Relaxed structures: Fm-3m Na2O(111) on Fm-3m Li2S(111)

7 cells of Na2O(111) on 7 of Li2S(111), with [1-32] along [2-31]; the film is strained by +3.6% and +3.6% in the plane and −2.3% along its normal. The learned potential PET-MAD placed the film on the substrate, for up to three pairs of terminations. DFT then relaxed up to 6 Å on each side of the interface, with the rest of the substrate held and the rest of the film rigid, and the same atoms of each slab alone.

The interface (84 Li, 84 Na, 42 O and 42 S atoms), relaxed in r2SCAN+rVV10:
252
Lattice="-2.001 10.3977 0 -8.0042 -6.9318 0 0 0 50.4" pbc="T T F"
Li -6 -3.464 7.007
Li -8.001 0.002 7.007
Li -3.998 0.002 7.007
Li -10.002 3.468 7.007
Li -6 3.468 7.007
Li -1.997 3.468 7.007
Li -3.998 6.934 7.007
S -8.001 -2.309 7.667
S -3.998 -2.309 7.667
S -6 1.157 7.667
S -1.998 1.157 7.667
S -8.001 4.623 7.667
S -3.998 4.623 7.667
S -1.997 8.089 7.667
Li -8 -4.619 8.512
Li -5.999 -1.153 8.512
Li -1.997 -1.153 8.512
Li -8 2.313 8.512
Li -3.998 2.313 8.512
Li -5.999 5.779 8.512
Li -1.997 5.779 8.512
Li -8.003 -2.311 10.124
Li -4.001 -2.311 10.124
Li -6.002 1.155 10.124
Li -2 1.155 10.124
Li -8.003 4.621 10.124
Li -4.001 4.621 10.124
Li -2 8.086 10.124
S -8.003 -4.621 10.951
S -6.002 -1.155 10.951
S -2 -1.155 10.951
S -8.003 2.311 10.951
S -4.001 2.311 10.951
S -6.002 5.777 10.951
S -2 5.777 10.951
Li -6.003 -3.466 11.752
Li -8.004 0 11.752
Li -4.002 0 11.752
Li 0 0 11.752
Li -6.003 3.466 11.752
Li -2.001 3.466 11.752
Li -4.002 6.932 11.752
Li -8.004 -4.621 13.385
Li -6.003 -1.155 13.385
Li -2.001 -1.155 13.385
Li -8.004 2.311 13.385
Li -4.002 2.311 13.385
Li -6.003 5.777 13.385
Li -2.001 5.777 13.385
S -6.003 -3.466 14.202
S -8.004 0 14.202
S -4.002 0 14.202
S 0 0 14.202
S -6.003 3.466 14.202
S -2.001 3.466 14.202
S -4.002 6.932 14.202
Li -8.004 -2.311 15.019
Li -4.002 -2.311 15.019
Li -6.003 1.155 15.019
Li -2.001 1.155 15.019
Li -8.004 4.621 15.019
Li -4.002 4.621 15.019
Li -2.001 8.087 15.019
Li -6.003 -3.466 16.653
Li -8.004 0 16.653
Li -4.002 0 16.653
Li 0 0 16.653
Li -6.003 3.466 16.653
Li -2.001 3.466 16.653
Li -4.002 6.932 16.653
S -8.004 -2.311 17.47
S -4.002 -2.311 17.47
S -6.003 1.155 17.47
S -2.001 1.155 17.47
S -8.004 4.621 17.47
S -4.002 4.621 17.47
S -2.001 8.087 17.47
Li -8.004 -4.621 18.287
Li -6.003 -1.155 18.287
Li -2.001 -1.155 18.287
Li -8.004 2.311 18.287
Li -4.002 2.311 18.287
Li -6.003 5.777 18.287
Li -2.001 5.777 18.287
Li -8.004 -2.311 19.921
Li -4.002 -2.311 19.921
Li -6.003 1.155 19.921
Li -2.001 1.155 19.921
Li -8.004 4.621 19.921
Li -4.002 4.621 19.921
Li -2.001 8.087 19.921
S -1.976 -1.174 20.722
S -6.025 -1.131 20.713
S -8.008 2.324 20.708
S -3.993 2.313 20.741
S -6.02 5.739 20.718
S -8.015 -4.603 20.757
S -1.986 5.773 20.77
Li -5.958 -3.453 21.488
Li -3.932 0.016 21.511
Li -8.029 0.073 21.527
Li -5.972 3.407 21.615
Li -2.05 3.448 21.595
Li -9.998 3.465 21.58
Li -4.094 6.906 21.564
Li -5.915 -0.895 23.1
Li -8.005 2.313 23.095
Li -7.899 -4.76 23.194
Li -8.008 -2.233 23.208
Li -1.857 -1.134 23.198
Li -6.167 5.574 23.231
Li -2.218 5.908 23.188
Li -3.957 2.292 23.317
S -6.063 -3.307 23.842
S -3.856 -0.035 23.875
S -7.982 0.044 24.013
S -4.19 6.78 23.968
S -6.058 3.301 24.097
S -9.94 3.463 24.097
S -1.921 3.613 24.06
Li -4.029 -2.302 24.155
Li -4.248 4.473 25.233
Li -5.547 0.617 25.326
Li -1.295 1.609 25.415
Li -8.93 -1.423 25.536
Li -8.107 2.544 25.484
Na -2.577 8.133 25.623
Na -6.206 -5.226 25.82
Na -6.399 -1.831 26.383
Na -2.9 -0.223 26.444
Na -5.306 6.53 26.594
Na -5.807 2.677 26.784
Na -2.209 3.761 26.874
O -5.21 0.337 27.134
O -1.494 1.645 27.223
O -8.03 2.852 27.24
O -4.374 4.385 27.159
O -8.711 -1.496 27.278
O -5.496 -3.674 27.408
O -3.985 8.284 27.356
Na -7.556 0.535 27.778
Na -2.333 10.076 27.823
Na -7.774 -3.622 27.986
Na -3.629 1.883 28.027
Na -2.924 6.23 27.982
Na -4.222 -1.861 28.116
Na -6.83 4.681 28.123
Na -5.211 0.275 29.531
Na -4.411 4.284 29.514
Na -8.705 -1.327 29.559
Na -1.332 1.672 29.578
Na -8.175 2.701 29.552
Na -3.865 8.287 29.599
Na -5.604 -3.658 29.705
O -7.903 -3.43 30.34
O -7.372 0.571 30.294
O -3.646 2.076 30.294
O -3.011 6.043 30.319
O -2.436 10.014 30.321
O -4.219 -1.827 30.378
O -6.72 4.56 30.366
Na -7.04 -5.545 31.094
Na -6.49 -1.533 31.116
Na -2.813 -0.051 31.089
Na -5.892 2.443 31.083
Na -2.181 3.877 31.082
Na -5.285 6.379 31.084
Na -1.598 7.832 31.07
Na -7.902 -3.368 32.669
Na -4.186 -1.882 32.669
Na -0.47 -0.397 32.669
Na -7.33 0.593 32.669
Na -3.614 2.079 32.669
Na -6.759 4.554 32.669
Na -3.042 6.04 32.669
O -7.044 -5.513 33.424
O -6.473 -1.552 33.424
O -2.756 -0.066 33.424
O -5.901 2.409 33.424
O -2.185 3.895 33.424
O -5.329 6.371 33.424
O -1.613 7.856 33.424
Na -5.615 -3.698 34.183
Na -8.76 -1.222 34.183
Na -5.043 0.263 34.183
Na -1.327 1.749 34.183
Na -8.188 2.739 34.183
Na -4.472 4.224 34.183
Na -3.9 8.185 34.183
Na -7.044 -5.513 35.749
Na -6.473 -1.552 35.749
Na -2.756 -0.067 35.749
Na -5.901 2.409 35.749
Na -2.185 3.894 35.749
Na -5.329 6.37 35.749
Na -1.613 7.855 35.749
O -5.615 -3.697 36.505
O -8.759 -1.221 36.505
O -5.043 0.264 36.505
O -1.327 1.749 36.505
O -8.188 2.74 36.505
O -4.471 4.225 36.505
O -3.9 8.186 36.505
Na -7.902 -3.368 37.263
Na -4.186 -1.882 37.263
Na -0.469 -0.397 37.263
Na -7.33 0.594 37.263
Na -3.614 2.079 37.263
Na -6.759 4.554 37.263
Na -3.042 6.04 37.263
Na -5.615 -3.698 38.83
Na -8.76 -1.222 38.83
Na -5.043 0.263 38.83
Na -1.327 1.749 38.83
Na -8.188 2.739 38.83
Na -4.472 4.224 38.83
Na -3.9 8.185 38.83
O -7.899 -3.363 39.586
O -4.182 -1.877 39.586
O -0.466 -0.392 39.586
O -7.327 0.598 39.586
O -3.611 2.084 39.586
O -6.755 4.56 39.586
O -3.039 6.045 39.586
Na -7.044 -5.518 40.333
Na -6.472 -1.557 40.333
Na -2.756 -0.071 40.333
Na -5.9 2.404 40.333
Na -2.184 3.889 40.333
Na -5.328 6.365 40.333
Na -1.612 7.851 40.333
Na -7.902 -3.363 41.904
Na -4.186 -1.878 41.904
Na -0.469 -0.393 41.904
Na -7.33 0.598 41.904
Na -3.614 2.083 41.904
Na -6.758 4.559 41.904
Na -3.042 6.044 41.904
O -7.046 -5.514 42.676
O -6.474 -1.553 42.676
O -2.758 -0.067 42.676
O -5.903 2.408 42.676
O -2.187 3.894 42.676
O -5.331 6.37 42.676
O -1.615 7.855 42.676
Na -5.612 -3.698 43.446
Na -8.757 -1.223 43.446
Na -5.04 0.263 43.446
Na -1.324 1.748 43.446
Na -8.185 2.738 43.446
Na -4.469 4.224 43.446
Na -3.897 8.185 43.446

The strained slab of Fm-3m Na2O(111) alone (84 Na and 42 O atoms), relaxed in r2SCAN+rVV10:
126
Lattice="-2.001 10.3977 0 -8.0042 -6.9318 0 0 0 30.24" pbc="T T F"
Na -7.043 -5.512 6.64
Na -6.472 -1.55 6.642
Na -2.755 -0.065 6.641
Na -5.899 2.412 6.641
Na -2.183 3.897 6.641
Na -5.328 6.371 6.641
Na -1.612 7.857 6.642
O -5.614 -3.696 7.407
O -8.759 -1.22 7.407
O -5.042 0.265 7.407
O -1.326 1.751 7.407
O -8.187 2.741 7.407
O -4.471 4.226 7.407
O -3.899 8.187 7.407
Na -7.9 -3.367 8.167
Na -4.185 -1.881 8.166
Na -0.469 -0.394 8.167
Na -7.33 0.596 8.166
Na -3.613 2.081 8.167
Na -6.759 4.557 8.168
Na -3.042 6.042 8.167
Na -5.615 -3.695 9.742
Na -8.76 -1.22 9.741
Na -5.044 0.265 9.741
Na -1.328 1.752 9.742
Na -8.189 2.74 9.742
Na -4.473 4.226 9.742
Na -3.901 8.188 9.741
O -7.902 -3.365 10.501
O -4.186 -1.88 10.501
O -0.47 -0.395 10.501
O -7.331 0.596 10.501
O -3.615 2.081 10.501
O -6.759 4.557 10.501
O -3.043 6.042 10.501
Na -7.045 -5.511 11.255
Na -6.474 -1.55 11.255
Na -2.757 -0.064 11.255
Na -5.901 2.411 11.255
Na -2.186 3.898 11.255
Na -5.33 6.372 11.255
Na -1.615 7.857 11.255
Na -7.904 -3.366 12.831
Na -4.188 -1.88 12.831
Na -0.471 -0.395 12.831
Na -7.332 0.595 12.831
Na -3.616 2.081 12.831
Na -6.761 4.556 12.831
Na -3.044 6.042 12.831
O -7.046 -5.51 13.587
O -6.474 -1.549 13.587
O -2.758 -0.064 13.587
O -5.903 2.412 13.587
O -2.187 3.897 13.587
O -5.331 6.373 13.587
O -1.615 7.858 13.587
Na -5.617 -3.696 14.346
Na -8.761 -1.22 14.346
Na -5.045 0.266 14.346
Na -1.329 1.751 14.346
Na -8.19 2.741 14.346
Na -4.473 4.227 14.346
Na -3.902 8.188 14.346
Na -7.046 -5.511 15.912
Na -6.475 -1.55 15.912
Na -2.758 -0.065 15.912
Na -5.903 2.411 15.912
Na -2.187 3.896 15.912
Na -5.331 6.372 15.912
Na -1.615 7.857 15.912
O -5.617 -3.695 16.667
O -8.761 -1.219 16.667
O -5.045 0.266 16.667
O -1.329 1.751 16.667
O -8.19 2.742 16.667
O -4.473 4.227 16.667
O -3.902 8.188 16.667
Na -7.904 -3.365 17.426
Na -4.188 -1.88 17.426
Na -0.471 -0.395 17.426
Na -7.332 0.596 17.426
Na -3.616 2.081 17.426
Na -6.76 4.557 17.426
Na -3.044 6.042 17.426
Na -5.617 -3.696 18.993
Na -8.761 -1.22 18.993
Na -5.045 0.265 18.993
Na -1.329 1.751 18.993
Na -8.19 2.741 18.993
Na -4.474 4.226 18.993
Na -3.902 8.187 18.993
O -7.901 -3.36 19.749
O -4.184 -1.875 19.749
O -0.468 -0.39 19.749
O -7.329 0.6 19.749
O -3.612 2.086 19.749
O -6.757 4.562 19.749
O -3.041 6.047 19.749
Na -7.045 -5.516 20.496
Na -6.474 -1.555 20.496
Na -2.757 -0.069 20.496
Na -5.902 2.406 20.496
Na -2.186 3.892 20.496
Na -5.33 6.367 20.496
Na -1.614 7.853 20.496
Na -7.904 -3.361 22.067
Na -4.188 -1.876 22.067
Na -0.471 -0.391 22.067
Na -7.332 0.6 22.067
Na -3.616 2.085 22.067
Na -6.76 4.561 22.067
Na -3.044 6.046 22.067
O -7.048 -5.511 22.838
O -6.476 -1.55 22.838
O -2.76 -0.065 22.838
O -5.905 2.411 22.838
O -2.188 3.896 22.838
O -5.333 6.372 22.838
O -1.617 7.857 22.838
Na -5.614 -3.696 23.609
Na -8.758 -1.221 23.609
Na -5.042 0.265 23.609
Na -1.326 1.75 23.609
Na -8.187 2.74 23.609
Na -4.471 4.226 23.609
Na -3.899 8.187 23.609
